Relaxed point defects in Sc4GaAg3 (P4/mmm)

Each is one defect in a periodic cell, named by the atoms that it adds and removes. Nearby atoms may have rearranged, and its site needn't be the most stable one. Unless it was free, the lattice is the bulk crystal's, which may come from another functional.

One Ga vacancy (Ag18Ga5Sc24), relaxed in r2SCAN:
47
Lattice="-4.7977 -4.7977 6.8369 4.7977 4.7977 6.8369 -14.3932 0 0" pbc="T T T"
Sc -12.017 -0.001 1.666
Sc -7.197 0 1.703
Sc -2.377 0.001 1.666
Ag -12.016 -2.372 3.41
Ag -2.399 -2.399 3.418
Ag -9.628 0.028 3.421
Ag -4.766 -0.028 3.421
Ag -2.377 2.372 3.41
Ag 2.399 2.399 3.418
Ag 0 0 3.454
Sc -14.386 -2.403 5.14
Sc -9.602 -2.415 5.121
Sc -7.197 0 5.105
Sc -4.791 2.415 5.121
Sc -0.007 2.403 5.14
Sc -4.795 -2.403 5.18
Sc -11.98 0 5.155
Sc -2.413 0 5.155
Sc -9.598 2.403 5.18
Ga -14.391 -4.794 6.837
Ag -16.747 -2.391 6.837
Ag -11.986 -2.404 6.837
Ag -7.243 -2.349 6.837
Ga -9.551 -0.051 6.837
Ga 0 0 6.837
Ga -4.842 0.051 6.837
Ag -7.151 2.349 6.837
Ag -2.407 2.404 6.837
Ag 2.354 2.391 6.837
Ga -0.002 4.794 6.837
Sc -14.386 -2.403 8.533
Sc -4.795 -2.403 8.493
Sc -11.98 0 8.519
Sc -2.413 0 8.519
Sc -9.598 2.403 8.493
Sc -0.007 2.403 8.533
Sc -9.602 -2.415 8.553
Sc -7.197 0 8.569
Sc -4.791 2.415 8.553
Ag 0 0 10.219
Ag -12.016 -2.372 10.264
Ag -9.628 0.028 10.253
Ag -4.766 -0.028 10.253
Ag -2.377 2.372 10.264
Sc -12.017 -0.001 12.008
Sc -7.197 0 11.971
Sc -2.377 0.001 12.008
